Relaxed structures from a DFT study of the asymmetric 35.4° grain boundary (1 -4 1)/(-11 -4 5) (Σ27) in CsCl-type OsAl

They can include metastable forms and reference structures, such as a clean host or a free molecule. Learned potentials proposed many of the starting structures, and made any amorphous part.

A form of the boundary (139 Al and 139 Os atoms), relaxed in r2SCAN:
278
Lattice="9.9418 0 0.0085 -4.519 11.5035 -0.0007 -3.5727 -3.0439 33.6396" pbc="T T T"
Al 0 0 0
Os 6.79 3.842 0.012
Al 3.61 7.676 0.009
Al -0.906 2.767 0.717
Os 4.059 2.774 0.718
Al 0.895 6.628 0.715
Os 5.868 6.593 0.69
Os -2.252 10.421 0.69
Al 2.723 10.431 0.685
Os 1.357 1.698 1.426
Al 6.321 1.719 1.427
Os 3.156 5.545 1.401
Al -1.82 5.557 1.441
Al 0.019 9.369 1.375
Os 4.976 9.373 1.404
Al 3.629 0.601 2.097
Os 8.575 0.623 2.149
Os 0.451 4.495 2.098
Al 5.421 4.47 2.123
Al -2.742 8.276 2.114
Os 2.258 8.319 2.127
Al 2.681 3.427 2.816
Al 4.523 7.286 2.817
Al -3.582 11.033 2.783
Os 1.402 11.052 2.805
Os 7.68 3.422 2.856
Os -0.47 7.301 2.851
Os 4.916 2.331 3.518
Al -0.026 2.376 3.492
Al 1.754 6.247 3.522
Os -1.326 9.934 3.498
Al 3.634 9.946 3.543
Os 6.729 6.173 3.595
Os 2.231 1.264 4.217
Al -0.927 5.224 4.165
Os 3.991 5.207 4.207
Al 7.174 1.343 4.252
Os -4.043 8.919 4.271
Al 0.934 8.918 4.327
Al 4.57 0.101 4.81
Os -0.381 0.215 4.856
Al 6.157 4.044 4.885
Os 1.255 4.121 4.953
Os 3.197 7.831 5.041
Al -1.826 7.822 5.057
Al 3.484 3.16 5.498
Al -2.637 10.576 5.538
Os -1.413 3.23 5.667
Al 5.508 6.825 5.748
Os 2.326 10.666 5.66
Os 0.43 6.767 5.766
Os 0.866 2.062 6.313
Al 4.543 9.535 6.326
Al 2.602 5.744 6.405
Os 5.548 2.043 6.479
Os -0.471 9.577 6.5
Os -2.33 5.417 6.585
Os 3.266 0.961 6.744
Al 8.184 1.048 6.684
Al 1.915 8.518 7.12
Os -3.079 8.647 7.312
Al 0.178 4.628 7.42
Os 0.526 -0.209 7.569
Al 5.526 -0.245 7.634
Al -0.985 7.163 7.75
Al 5.308 4.398 7.837
Os 4.174 6.865 7.926
Al 1.806 1.898 8.615
Os 6.875 2.095 8.613
Os 8.116 -0.189 8.746
Os 3.033 -0.469 8.769
Os 1.377 6.606 8.799
Os -2.2 4.377 9.018
Al -3.464 6.716 9.048
Al 4.963 9.037 9.011
Al 0.073 9.04 9.079
Os 4.212 2.287 9.325
Al 2.809 4.551 9.344
Al -0.74 2.31 9.72
Os 2.407 9.483 9.946
Os 0.481 0.068 10.039
Al 5.44 0.152 10.133
Al -2.63 9.37 10.246
Os -1.299 7.216 10.263
Al 0.035 5.021 10.429
Os 5.059 5.06 10.378
Al 3.554 7.164 10.378
Os 1.44 2.831 10.842
Al 6.319 2.87 10.943
Al 2.831 0.661 11.086
Os 7.741 0.66 11.133
Os -4.057 7.727 11.437
Al 0.975 7.689 11.413
Os -0.404 9.906 11.359
Al -5.39 9.949 11.478
Al -2.666 5.514 11.651
Os 2.27 5.472 11.685
Al 3.732 3.342 11.874
Os -1.292 3.356 11.956
Os 5.024 1.147 12.328
Al 0.038 1.17 12.349
Al 6.39 -1.089 12.471
Os 1.417 -1.04 12.519
Al -1.808 8.209 12.693
Os 3.175 8.215 12.675
Al 4.536 6.026 12.837
Os -0.416 6.04 12.852
Al 0.915 3.849 13.188
Os 5.907 3.885 13.172
Os 2.337 1.667 13.42
Al 7.287 1.702 13.463
Al 3.65 -0.569 13.697
Os -1.339 -0.534 13.723
Al -4.484 8.733 13.848
Os 0.491 8.721 13.851
Os -3.143 6.517 14.097
Al 1.828 6.512 14.067
Os 3.206 4.337 14.297
Al -1.75 4.351 14.309
Al 4.566 2.169 14.637
Os -0.407 2.156 14.653
Os 5.921 -0.056 14.834
Al 0.959 -0.044 14.84
Os -2.233 9.223 15.071
Al 2.739 9.221 15.059
Al -0.869 7.022 15.236
Os 4.103 7.022 15.236
Os 0.484 4.834 15.531
Al 5.438 4.829 15.529
Os -3.111 2.657 15.779
Al 1.872 2.652 15.763
Os 3.206 0.441 16.034
Al -1.776 0.451 16.062
Os -4.926 9.743 16.225
Al 0.042 9.731 16.213
Os 1.376 7.514 16.448
Al -3.602 7.522 16.457
Os -2.225 5.335 16.67
Al 2.754 5.319 16.651
Al -0.875 3.15 16.992
Os 4.104 3.133 16.973
Al 5.481 0.946 17.186
Os 0.503 0.955 17.195
Al 1.837 -1.262 17.431
Os 6.805 -1.274 17.419
Os -1.327 8.028 17.609
Al 3.655 8.018 17.582
Al 0.007 5.817 17.881
Os 4.99 5.812 17.865
Al -3.559 3.64 18.115
Os 1.395 3.634 18.112
Os -2.224 1.447 18.407
Al 2.748 1.447 18.408
Al -0.86 -0.752 18.585
Os 4.112 -0.754 18.573
Os -4.042 8.524 18.81
Al 0.92 8.512 18.804
Al -2.687 6.3 19.007
Os 2.286 6.312 18.991
Os -1.327 4.132 19.347
Al 3.629 4.118 19.334
Os 5.022 1.952 19.547
Al 0.051 1.957 19.577
Os 1.388 -0.252 19.793
Al 6.363 -0.265 19.796
Al -1.771 9.038 19.947
Os 3.218 9.003 19.921
Al -5.408 6.767 20.181
Os -0.458 6.801 20.224
Os -4.028 4.584 20.471
Al 0.964 4.619 20.455
Al -2.657 2.443 20.806
Os 2.295 2.429 20.792
Os -1.296 0.254 20.968
Al 3.687 0.26 20.951
Os 0.462 9.509 21.125
Al -4.511 9.558 21.172
Os -3.145 7.322 21.316
Al 1.841 7.299 21.294
Os 3.171 5.113 21.688
Al -1.853 5.127 21.769
Os -0.391 2.997 21.959
Al 4.545 2.954 21.992
Al 7.269 -1.48 22.166
Os 5.936 0.742 22.207
Al 0.904 0.78 22.23
Os 2.283 -1.437 22.285
Os -5.863 7.809 22.51
Al -0.952 7.808 22.557
Al -4.44 5.599 22.701
Os 0.439 5.637 22.802
Al 1.844 3.447 23.215
Al -1.675 1.304 23.265
Os -3.18 3.409 23.266
Al 4.509 -0.902 23.397
Os 3.178 1.253 23.38
Al -3.561 8.317 23.511
Os 1.398 8.401 23.604
Os -0.528 -1.014 23.697
Al 2.619 6.159 23.924
Al -0.93 3.917 24.299
Os -2.333 6.182 24.319
Al -3.084 -0.569 24.632
Al 1.806 -0.571 24.564
Al 5.343 1.753 24.595
Os 4.079 4.091 24.626
Os 0.502 1.863 24.844
Os -6.237 8.657 24.897
Os -1.154 8.938 24.874
Os -4.996 6.374 25.03
Al 0.073 6.57 25.029
Os -2.295 1.604 25.717
Al -3.429 4.071 25.807
Al 2.864 1.306 25.894
Al -3.647 8.713 26.009
Os 1.353 8.677 26.075
Al 1.701 3.841 26.224
Os 4.958 -0.178 26.332
Al -0.036 -0.049 26.524
Os -1.387 7.507 26.899
Al -6.305 7.421 26.959
Os 2.35 -1.108 27.144
Os 4.209 3.052 27.058
Al -0.723 2.724 27.238
Os -3.669 6.425 27.165
Al -2.664 -1.067 27.318
Os 1.013 6.407 27.331
Al -3.629 1.644 27.895
Os 1.449 1.701 27.877
Os -0.447 -2.197 27.983
Os 3.292 5.239 27.977
Al 4.516 -2.107 28.106
Al -1.605 5.308 28.146
Os -1.318 0.638 28.602
Al 3.705 0.647 28.586
Os 0.624 4.348 28.691
Al -4.278 4.425 28.758
Os 2.26 8.254 28.787
Al -2.691 8.368 28.833
Al 0.945 -0.449 29.316
Os 5.922 -0.45 29.373
Os -2.112 3.262 29.437
Al -5.295 7.126 29.392
Os -0.352 7.204 29.426
Al 2.806 3.245 29.479
Os -4.85 2.296 30.048
Al -1.755 -1.477 30.101
Os 3.205 -1.466 30.145
Al 0.125 2.222 30.121
Os -3.037 6.138 30.125
Al 1.905 6.093 30.151
Os 0.477 -2.583 30.839
Al -2.644 1.183 30.827
Os 2.349 1.168 30.793
Os -5.801 5.047 30.788
Al -0.802 5.042 30.828
Al 5.461 -2.565 30.861
Os -0.379 0.15 31.516
Al 4.621 0.193 31.529
Al -3.542 3.999 31.52
Os 1.428 3.973 31.545
Os -6.696 7.846 31.495
Al -1.75 7.868 31.547
Os -3.097 -0.904 32.24
Os -1.277 2.924 32.243
Al 3.699 2.911 32.203
Al -4.442 6.75 32.217
Os 0.522 6.771 32.218
Al 1.86 -0.9 32.268
Al 0.984 1.841 32.929
Os -2.18 5.695 32.925
Al 2.785 5.701 32.927
Al -0.844 -1.962 32.959
Os 4.131 -1.953 32.953
Os -3.989 1.876 32.954
Os 1.398 -3.044 33.64
Al -1.731 0.793 33.635
Os -4.911 4.627 33.632

A form of the boundary (136 Al and 136 Os atoms), relaxed in r2SCAN:
272
Lattice="9.9418 0 0.0078 -4.519 11.5035 -0.0018 0.652 -2.8742 32.7191" pbc="T T T"
Os -2.704 7.15 0.339
Al 2.268 7.128 0.337
Os -0.889 10.984 0.33
Al 0.442 3.332 0.389
Os 5.41 3.311 0.375
Al 4.074 10.98 0.363
Os 4.521 6.064 1.047
Os -3.589 9.891 1.006
Os 2.695 2.237 1.067
Al 7.661 2.24 1.102
Al -0.474 6.057 1.064
Al 1.35 9.873 1.065
Al 6.797 5.015 1.742
Al -1.322 8.833 1.734
Os 3.628 8.833 1.722
Os 0.012 1.203 1.78
Al 4.967 1.193 1.789
Os 1.786 5.022 1.797
Al 2.268 0.097 2.449
Al 5.886 7.764 2.438
Os 7.217 0.097 2.49
Os -0.928 3.947 2.531
Al 4.028 3.944 2.493
Os 0.882 7.719 2.473
Al 3.185 6.72 3.147
Al 5.04 10.545 3.071
Al 1.335 2.933 3.231
Os 6.312 2.922 3.214
Os -1.814 6.706 3.204
Os 0 10.55 3.175
Os 5.463 5.61 3.842
Os -2.662 9.448 3.828
Al 2.218 9.382 3.816
Os 3.593 1.821 3.894
Al 8.532 1.859 3.922
Al 0.368 5.597 3.985
Os 0.893 0.788 4.537
Os 4.541 8.464 4.499
Al 5.847 0.845 4.607
Al -0.442 8.378 4.622
Os 2.679 4.638 4.666
Al 7.689 4.636 4.724
Os 8.128 -0.393 5.098
Al 3.122 -0.305 5.267
Al 4.908 3.554 5.32
Os 1.795 7.249 5.322
Al 6.767 7.314 5.313
Os -0.08 3.452 5.485
Al 4.167 6.4 5.735
Al -3.98 10.147 5.815
Os 0.914 10.173 5.895
Al 2.237 2.523 5.961
Os 7.127 2.594 6.166
Os -0.917 6.292 6.256
Al 9.293 1.202 6.544
Al 3.077 9.003 6.55
Os -1.838 9.076 6.693
Os 4.404 1.501 6.828
Al 1.237 5.101 6.803
Os 6.086 5.158 7.024
Al 6.955 0.304 7.095
Al 0.619 8.138 7.328
Os 1.671 0.523 7.381
Os 5.308 7.998 7.395
Al -1.372 4.189 7.704
Os 3.408 5.726 7.917
Os 4.678 10.398 7.916
Al -0.42 10.738 7.886
Al -2.491 6.989 8.096
Os 0.502 2.445 8.384
Os 4.407 3.436 8.361
Os 2.023 10.126 8.796
Al -2.735 10.142 8.924
Al 5.635 1.086 9.001
Al 3.68 8.203 9.239
Os -0.834 8.43 9.284
Os 1.958 4.002 9.422
Al 0.308 6.079 9.367
Os 8.123 1.513 9.467
Os 5.383 6.091 9.488
Al 6.64 3.797 9.582
Al 3.013 1.568 9.708
Al 9.373 -0.62 10.288
Os 6.107 8.517 10.3
Os 4.305 -0.689 10.422
Os -0.957 4.201 10.504
Al 1.314 8.533 10.544
Os 2.665 6.382 10.567
Al -2.242 6.45 10.687
Al 4.066 4.293 10.897
Al 0.347 2.055 11.038
Os 5.29 2.105 11.084
Al 6.725 -0.098 11.25
Os 1.775 -0.134 11.267
Al -1.58 9.049 11.639
Os 3.497 9.169 11.576
Os -0.061 6.911 11.779
Al 1.224 4.724 11.948
Al 4.842 6.951 11.895
Os 6.271 4.757 11.965
Os 2.597 2.596 12.133
Al 7.624 2.568 12.085
Os 8.938 0.392 12.476
Al 3.947 0.485 12.612
Os 0.769 9.725 12.715
Al 5.783 9.656 12.689
Os -2.83 7.422 12.999
Al 2.152 7.47 12.98
Al -1.434 5.217 13.111
Os 3.479 5.262 13.198
Os -0.118 3.053 13.391
Al 4.849 3.094 13.435
Al 1.268 0.887 13.627
Os 6.255 0.917 13.63
Os -1.921 10.173 13.907
Al 3.035 10.197 13.895
Al -0.548 7.968 14.117
Os 4.409 7.994 14.161
Os 0.779 5.747 14.358
Al 5.739 5.74 14.362
Al 2.135 3.556 14.552
Os 7.139 3.561 14.555
Os 3.497 1.397 14.882
Al 8.48 1.372 14.853
Os 9.832 -0.827 15.044
Al 4.867 -0.803 15.06
Al -3.275 8.48 15.327
Os 1.69 8.482 15.301
Os -1.922 6.254 15.503
Al 3.05 6.269 15.511
Al -0.57 4.063 15.785
Os 4.394 4.064 15.79
Os 0.797 1.873 15.999
Al 5.781 1.874 16.005
Al 2.137 -0.348 16.232
Os 7.11 -0.334 16.25
Os -1.01 8.968 16.469
Al 3.964 8.983 16.487
Al 0.32 6.76 16.714
Os 5.303 6.761 16.72
Os 1.707 4.57 16.928
Al 6.67 4.571 16.934
Al 3.051 2.365 17.208
Os 8.022 2.38 17.216
Os 4.41 0.152 17.418
Al 9.375 0.155 17.392
Al 1.234 9.438 17.659
Os -3.731 9.461 17.675
Os 2.603 7.237 17.837
Al -2.379 7.262 17.866
Os -1.038 5.073 18.164
Al 3.966 5.079 18.167
Al 0.361 2.895 18.357
Os 5.321 2.888 18.361
Os 1.692 0.64 18.558
Al 6.648 0.666 18.602
Al 3.066 -1.563 18.824
Os 8.021 -1.539 18.812
Os -0.155 7.717 19.089
Al 4.833 7.748 19.092
Al 1.251 5.541 19.284
Os 6.218 5.582 19.328
Os 2.621 3.372 19.521
Al 7.535 3.417 19.608
Al 3.949 1.164 19.739
Os 8.931 1.212 19.72
Os 5.331 -1.091 20.004
Al 0.317 -1.022 20.03
Al 2.153 8.149 20.107
Os -2.837 8.242 20.243
Os 3.503 6.039 20.586
Al -1.523 6.066 20.634
Al 1.258 1.683 20.824
Os -0.17 3.877 20.754
Al 4.876 3.911 20.771
Os 6.162 1.723 20.94
Os 2.603 -0.535 21.143
Al 7.681 -0.415 21.08
Al -0.625 8.733 21.469
Os 4.326 8.768 21.452
Os 0.811 6.53 21.635
Al 5.754 6.579 21.681
Al 2.034 4.341 21.822
Al 8.343 2.184 22.032
Al 4.787 0.101 22.175
Os 3.435 2.253 22.152
Os 7.057 4.434 22.215
Os 1.796 9.323 22.297
Os -0.007 0.117 22.419
Al -3.272 9.254 22.431
Al 3.088 7.066 23.011
Al -0.539 4.837 23.137
Os 0.717 2.544 23.231
Os 4.143 4.632 23.297
Os -2.023 7.121 23.251
Os 6.935 0.204 23.435
Al 5.792 2.555 23.352
Al 2.421 0.431 23.48
Al 0.466 7.548 23.718
Al 8.836 -1.508 23.795
Os 4.078 -1.492 23.923
Os 5.598 6.19 24.335
Os 1.693 5.198 24.358
Al 8.591 1.645 24.623
Al 6.52 -2.103 24.833
Os 1.423 -1.764 24.803
Os 2.692 2.909 24.801
Al 7.473 4.445 25.015
Os 0.793 0.636 25.324
Os 4.429 8.111 25.338
Al 5.482 0.496 25.391
Al -0.855 8.331 25.624
Os 0.015 3.476 25.695
Al 4.864 3.534 25.916
Os 1.697 7.133 25.891
Os 7.939 -0.442 26.026
Al 3.024 -0.369 26.169
Al -3.193 7.433 26.175
Os 7.017 2.342 26.463
Os -1.026 6.04 26.553
Os 5.187 -1.539 26.824
Al 3.863 6.111 26.758
Al 10.08 -1.513 26.904
Al 1.933 2.234 26.984
Os 6.18 5.182 27.234
Al -0.666 1.32 27.406
Os 4.306 1.385 27.397
Al 1.193 5.08 27.399
Al 2.978 8.94 27.452
Os -2.027 9.028 27.621
Al -1.589 3.998 27.995
Al 6.543 0.256 28.097
Os 3.422 3.996 28.053
Al 0.254 7.79 28.112
Os 1.559 0.171 28.22
Os 5.207 7.847 28.182
Al 5.732 3.038 28.734
Al -2.431 6.775 28.797
Os 2.508 6.814 28.825
Os 8.763 -0.814 28.891
Al 3.883 -0.748 28.903
Os 0.637 3.024 28.877
Os 6.1 -1.916 29.544
Os 7.915 1.928 29.515
Os -0.211 5.713 29.505
Al 4.766 5.701 29.488
Al 1.061 -1.911 29.648
Al 2.915 1.915 29.572
Os 5.218 0.916 30.246
Al 2.072 4.69 30.226
Os 7.028 4.687 30.188
Os -1.116 8.538 30.229
Al 0.215 0.87 30.281
Al 3.833 8.538 30.27
Os 4.314 3.612 30.922
Al 1.133 7.441 30.93
Os 6.088 7.432 30.939
Os 2.472 -0.199 30.997
Al 7.423 -0.199 30.985
Al -0.697 3.619 30.977
Al -1.561 6.395 31.617
Os 9.689 -1.256 31.713
Al 4.75 -1.239 31.654
Os 1.58 2.57 31.672
Al 6.574 2.578 31.655
Os 3.405 6.398 31.652
Os 0.69 5.323 32.344
Al 5.659 5.303 32.33
Al 2.026 -2.346 32.356
Os 6.99 -2.35 32.389
Al 3.833 1.506 32.382
Os 8.805 1.485 32.38
